Relaxed structures from a DFT study of the reaction C2H4(g) → C2H4* (addition to dangling bonds; one C atom bonds to each site) at an atom of a step's edge and the lower terrace's nearest (bare Si and bare C) on otherwise H-covered 4H-SiC(000-1) with bilayer steps

They can include metastable forms and reference structures, such as a clean host or a free molecule. Learned potentials proposed many of the starting structures, and made any amorphous part.

A slab (C82H74Si80), relaxed in r2SCAN+rVV10 with the first 96 atoms held:
236
Lattice="12.2996 0 0 0 21.3035 0 0 0 22.5" pbc="T T F"
H 0 0 6
H 3.075 0 6
H 6.15 0 6
H 9.225 0 6
H 1.537 2.663 6
H 4.612 2.663 6
H 7.687 2.663 6
H 10.762 2.663 6
H 0 5.326 6
H 3.075 5.326 6
H 6.15 5.326 6
H 9.225 5.326 6
H 1.537 7.989 6
H 4.612 7.989 6
H 7.687 7.989 6
H 10.762 7.989 6
H 0 10.652 6
H 3.075 10.652 6
H 6.15 10.652 6
H 9.225 10.652 6
H 1.537 13.315 6
H 4.612 13.315 6
H 7.687 13.315 6
H 10.762 13.315 6
H 0 15.978 6
H 3.075 15.978 6
H 6.15 15.978 6
H 9.225 15.978 6
H 1.537 18.641 6
H 4.612 18.641 6
H 7.687 18.641 6
H 10.762 18.641 6
Si 0 0 7.49
Si 3.075 0 7.49
Si 6.15 0 7.49
Si 9.225 0 7.49
Si 1.537 2.663 7.49
Si 4.612 2.663 7.49
Si 7.687 2.663 7.49
Si 10.762 2.663 7.49
Si 0 5.326 7.49
Si 3.075 5.326 7.49
Si 6.15 5.326 7.49
Si 9.225 5.326 7.49
Si 1.537 7.989 7.49
Si 4.612 7.989 7.49
Si 7.687 7.989 7.49
Si 10.762 7.989 7.49
Si 0 10.652 7.49
Si 3.075 10.652 7.49
Si 6.15 10.652 7.49
Si 9.225 10.652 7.49
Si 1.537 13.315 7.49
Si 4.612 13.315 7.49
Si 7.687 13.315 7.49
Si 10.762 13.315 7.49
Si 0 15.978 7.49
Si 3.075 15.978 7.49
Si 6.15 15.978 7.49
Si 9.225 15.978 7.49
Si 1.537 18.641 7.49
Si 4.612 18.641 7.49
Si 7.687 18.641 7.49
Si 10.762 18.641 7.49
C 0 1.775 8.117
C 3.075 1.775 8.117
C 6.15 1.775 8.117
C 9.225 1.775 8.117
C 1.537 4.438 8.117
C 4.612 4.438 8.117
C 7.687 4.438 8.117
C 10.762 4.438 8.117
C 0 7.101 8.117
C 3.075 7.101 8.117
C 6.15 7.101 8.117
C 9.225 7.101 8.117
C 1.537 9.764 8.117
C 4.612 9.764 8.117
C 7.687 9.764 8.117
C 10.762 9.764 8.117
C 0 12.427 8.117
C 3.075 12.427 8.117
C 6.15 12.427 8.117
C 9.225 12.427 8.117
C 1.537 15.09 8.117
C 4.612 15.09 8.117
C 7.687 15.09 8.117
C 10.762 15.09 8.117
C 0 17.753 8.117
C 3.075 17.753 8.117
C 6.15 17.753 8.117
C 9.225 17.753 8.117
C 1.537 20.416 8.117
C 4.612 20.416 8.117
C 7.687 20.416 8.117
C 10.762 20.416 8.117
Si 0 1.779 10.002
Si 3.074 1.777 10.003
Si 6.151 1.778 10.003
Si 9.225 1.778 10.002
Si 1.538 4.442 9.999
Si 4.612 4.431 10.013
Si 7.688 4.44 9.998
Si 10.763 4.441 9.998
Si -0.001 7.105 10
Si 3.064 7.111 10.011
Si 6.161 7.108 10.002
Si 9.229 7.106 9.997
Si 1.535 9.765 9.999
Si 4.615 9.756 10.006
Si 7.684 9.757 10.006
Si 10.762 9.763 9.998
Si -0.001 12.424 9.998
Si 3.075 12.422 9.998
Si 6.149 12.421 9.999
Si 9.223 12.421 10
Si 1.537 15.089 10.008
Si 4.612 15.088 10.008
Si 7.686 15.088 10.008
Si 10.761 15.088 10.008
Si -0.001 17.746 10.014
Si 3.075 17.746 10.014
Si 6.15 17.746 10.014
Si 9.224 17.746 10.014
Si 1.537 20.421 9.986
Si 4.612 20.422 9.986
Si 7.687 20.422 9.986
Si 10.762 20.422 9.986
C 4.613 6.219 10.446
C 1.537 0.888 10.591
C 4.612 0.889 10.59
C 7.688 0.888 10.591
C 10.762 0.889 10.59
C 0 3.555 10.591
C 3.071 3.551 10.597
C 6.154 3.553 10.598
C 9.225 3.554 10.591
C 1.533 6.215 10.588
C 7.695 6.216 10.577
C 10.763 6.216 10.582
C -0.001 8.876 10.632
C 3.071 8.88 10.631
C 9.226 8.877 10.628
C 1.536 11.536 10.63
C 4.612 11.532 10.629
C 7.685 11.53 10.633
C 10.762 11.535 10.63
C -0.001 14.196 10.628
C 3.074 14.195 10.628
C 6.149 14.193 10.629
C 9.223 14.193 10.629
C 0 19.536 10.567
C 3.075 19.537 10.567
C 6.15 19.536 10.567
C 9.225 19.536 10.567
C 6.15 8.863 10.66
C 1.537 16.867 10.663
C 4.612 16.866 10.664
C 7.687 16.866 10.664
C 10.761 16.866 10.664
H 1.537 0.882 11.692
H 4.612 0.883 11.692
H 7.688 0.883 11.692
H 10.762 0.883 11.692
H 0 3.558 11.692
H 3.066 3.551 11.698
H 6.161 3.552 11.7
H 9.225 3.557 11.693
H 1.528 6.199 11.687
H 7.714 6.202 11.673
H 10.763 6.203 11.681
H 0 19.583 11.661
H 3.075 19.584 11.661
H 6.15 19.583 11.661
H 9.225 19.583 11.661
Si 3.064 8.878 12.509
Si 9.235 8.87 12.507
Si 12.298 8.875 12.513
Si 1.534 11.524 12.52
Si 4.609 11.519 12.518
Si 7.683 11.504 12.525
Si 10.761 11.522 12.52
Si 3.073 14.176 12.516
Si 6.149 14.171 12.517
Si 9.221 14.171 12.517
Si 12.298 14.178 12.516
H 5.561 6.444 12.578
Si 6.142 8.835 12.559
Si 1.536 16.846 12.564
Si 4.612 16.843 12.564
Si 7.686 16.842 12.565
Si 10.76 16.843 12.564
H 3.036 7.475 13.022
H 9.287 7.468 13.011
H 12.298 7.475 13.041
C 1.531 9.747 13.121
C 4.603 9.745 13.119
C 7.688 9.717 13.132
C 10.764 9.746 13.119
C 3.073 12.403 13.115
C 6.148 12.394 13.118
C 9.22 12.394 13.117
C 12.297 12.405 13.116
C 4.612 15.05 13.115
C 7.685 15.049 13.115
C 1.536 15.054 13.114
C 10.759 15.05 13.115
C 3.075 17.601 13.313
C 6.149 17.6 13.313
C 9.223 17.601 13.313
C 12.297 17.601 13.313
H 3.077 18.692 13.302
H 6.15 18.691 13.302
H 9.221 18.691 13.302
H 12.295 18.692 13.303
C 5.939 7.093 13.394
H 7.817 5.912 13.68
H 5.085 7.266 14.056
C 7.021 6.47 14.154
H 1.533 9.747 14.22
H 7.713 9.724 14.231
H 10.76 9.744 14.218
H 4.591 9.752 14.219
H 3.074 12.409 14.216
H 6.144 12.403 14.219
H 9.223 12.403 14.218
H 12.298 12.412 14.217
H 1.536 15.041 14.215
H 4.611 15.038 14.216
H 7.686 15.038 14.216
H 10.76 15.038 14.215
H 3.074 17.3 14.369
H 6.149 17.299 14.37
H 9.223 17.299 14.37
H 12.298 17.3 14.369
H 7.062 6.56 15.231

A slab (C82H74Si80), relaxed in r2SCAN+rVV10 with the first 96 atoms held:
236
Lattice="12.2996 0 0 0 21.3035 0 0 0 22.5" pbc="T T F"
H 0 0 6
H 3.075 0 6
H 6.15 0 6
H 9.225 0 6
H 1.537 2.663 6
H 4.612 2.663 6
H 7.687 2.663 6
H 10.762 2.663 6
H 0 5.326 6
H 3.075 5.326 6
H 6.15 5.326 6
H 9.225 5.326 6
H 1.537 7.989 6
H 4.612 7.989 6
H 7.687 7.989 6
H 10.762 7.989 6
H 0 10.652 6
H 3.075 10.652 6
H 6.15 10.652 6
H 9.225 10.652 6
H 1.537 13.315 6
H 4.612 13.315 6
H 7.687 13.315 6
H 10.762 13.315 6
H 0 15.978 6
H 3.075 15.978 6
H 6.15 15.978 6
H 9.225 15.978 6
H 1.537 18.641 6
H 4.612 18.641 6
H 7.687 18.641 6
H 10.762 18.641 6
Si 0 0 7.49
Si 3.075 0 7.49
Si 6.15 0 7.49
Si 9.225 0 7.49
Si 1.537 2.663 7.49
Si 4.612 2.663 7.49
Si 7.687 2.663 7.49
Si 10.762 2.663 7.49
Si 0 5.326 7.49
Si 3.075 5.326 7.49
Si 6.15 5.326 7.49
Si 9.225 5.326 7.49
Si 1.537 7.989 7.49
Si 4.612 7.989 7.49
Si 7.687 7.989 7.49
Si 10.762 7.989 7.49
Si 0 10.652 7.49
Si 3.075 10.652 7.49
Si 6.15 10.652 7.49
Si 9.225 10.652 7.49
Si 1.537 13.315 7.49
Si 4.612 13.315 7.49
Si 7.687 13.315 7.49
Si 10.762 13.315 7.49
Si 0 15.978 7.49
Si 3.075 15.978 7.49
Si 6.15 15.978 7.49
Si 9.225 15.978 7.49
Si 1.537 18.641 7.49
Si 4.612 18.641 7.49
Si 7.687 18.641 7.49
Si 10.762 18.641 7.49
C 0 1.775 8.117
C 3.075 1.775 8.117
C 6.15 1.775 8.117
C 9.225 1.775 8.117
C 1.537 4.438 8.117
C 4.612 4.438 8.117
C 7.687 4.438 8.117
C 10.762 4.438 8.117
C 0 7.101 8.117
C 3.075 7.101 8.117
C 6.15 7.101 8.117
C 9.225 7.101 8.117
C 1.537 9.764 8.117
C 4.612 9.764 8.117
C 7.687 9.764 8.117
C 10.762 9.764 8.117
C 0 12.427 8.117
C 3.075 12.427 8.117
C 6.15 12.427 8.117
C 9.225 12.427 8.117
C 1.537 15.09 8.117
C 4.612 15.09 8.117
C 7.687 15.09 8.117
C 10.762 15.09 8.117
C 0 17.753 8.117
C 3.075 17.753 8.117
C 6.15 17.753 8.117
C 9.225 17.753 8.117
C 1.537 20.416 8.117
C 4.612 20.416 8.117
C 7.687 20.416 8.117
C 10.762 20.416 8.117
Si 0 1.779 10.002
Si 3.076 1.78 10.003
Si 6.15 1.78 10.002
Si 9.224 1.78 10.003
Si 1.539 4.442 9.999
Si 4.616 4.44 10.017
Si 7.685 4.443 10
Si 10.762 4.441 9.999
Si -0.001 7.103 9.999
Si 3.069 7.109 10.013
Si 6.158 7.112 10.013
Si 9.226 7.102 9.999
Si 1.535 9.762 9.999
Si 4.606 9.764 9.993
Si 7.693 9.766 9.993
Si 10.762 9.76 9.999
Si -0.001 12.421 9.999
Si 3.072 12.422 9.999
Si 6.149 12.42 9.999
Si 9.225 12.422 9.999
Si 1.536 15.088 10.008
Si 4.612 15.087 10.008
Si 7.686 15.087 10.008
Si 10.762 15.088 10.008
Si -0.001 17.746 10.014
Si 3.075 17.746 10.014
Si 6.149 17.746 10.014
Si 9.224 17.746 10.014
Si 1.538 20.422 9.986
Si 4.612 20.422 9.986
Si 7.687 20.423 9.986
Si 10.762 20.422 9.986
C 4.617 6.23 10.472
C 1.538 0.889 10.591
C 4.613 0.889 10.59
C 7.687 0.888 10.591
C 10.762 0.889 10.591
C 0 3.555 10.591
C 3.074 3.555 10.598
C 6.154 3.552 10.595
C 9.224 3.556 10.592
C 1.534 6.216 10.587
C 7.691 6.22 10.586
C 10.763 6.216 10.582
C 3.072 8.88 10.633
C 6.152 8.891 10.609
C 9.224 8.874 10.63
C 12.298 8.873 10.632
C 1.535 11.533 10.631
C 4.61 11.532 10.631
C 7.688 11.532 10.632
C 10.761 11.532 10.631
C -0.001 14.193 10.629
C 3.074 14.193 10.629
C 6.149 14.191 10.629
C 9.224 14.193 10.629
C 0 19.536 10.568
C 3.075 19.536 10.568
C 6.15 19.536 10.568
C 9.224 19.536 10.568
C 1.537 16.865 10.664
C 4.612 16.864 10.664
C 7.686 16.864 10.664
C 10.761 16.865 10.664
H 1.537 0.884 11.692
H 4.614 0.884 11.692
H 7.686 0.886 11.692
H 10.762 0.884 11.692
H 0 3.558 11.692
H 3.067 3.554 11.699
H 6.166 3.558 11.695
H 9.22 3.561 11.693
H 1.529 6.197 11.686
H 7.686 6.2 11.686
H 10.762 6.199 11.681
H 0 19.583 11.662
H 3.075 19.583 11.662
H 6.15 19.583 11.662
H 9.225 19.583 11.662
Si 3.066 8.852 12.511
Si 6.132 8.872 12.475
Si 9.228 8.855 12.509
Si 12.296 8.863 12.512
Si 1.534 11.51 12.521
Si 4.608 11.509 12.519
Si 7.682 11.503 12.519
Si 10.76 11.51 12.52
Si 3.073 14.168 12.517
Si 6.148 14.165 12.517
Si 9.221 14.165 12.517
Si 12.298 14.168 12.517
Si 1.536 16.838 12.565
Si 4.611 16.836 12.565
Si 7.685 16.836 12.565
Si 10.76 16.836 12.565
H 3.066 7.446 13.019
H 9.241 7.452 13.03
H 12.295 7.461 13.036
C 1.533 9.729 13.122
C 4.602 9.719 13.125
C 7.68 9.705 13.123
C 10.758 9.73 13.121
C 3.072 12.391 13.118
C 6.147 12.384 13.119
C 9.22 12.386 13.119
C 12.297 12.392 13.118
C 1.536 15.044 13.115
C 4.611 15.042 13.116
C 7.684 15.041 13.116
C 10.759 15.042 13.116
H 4.978 5.517 13.224
C 3.074 17.593 13.314
C 6.148 17.593 13.315
C 9.223 17.592 13.315
C 12.298 17.593 13.315
H 3.075 18.684 13.302
H 6.149 18.683 13.301
H 9.222 18.683 13.302
H 12.296 18.683 13.302
C 5.507 4.922 13.963
H 7.124 6.253 14.143
H 1.533 9.731 14.221
H 4.616 9.72 14.223
H 7.671 9.71 14.222
H 10.759 9.732 14.22
H 3.072 12.4 14.219
H 6.146 12.397 14.219
H 9.222 12.396 14.22
H 12.297 12.401 14.218
H 1.536 15.033 14.216
H 4.611 15.032 14.216
H 7.685 15.031 14.217
H 10.76 15.032 14.217
H 5.043 3.992 14.275
H 3.074 17.293 14.371
H 6.149 17.293 14.371
H 9.223 17.292 14.371
H 12.298 17.293 14.371
C 6.67 5.319 14.46
H 7.211 4.734 15.195
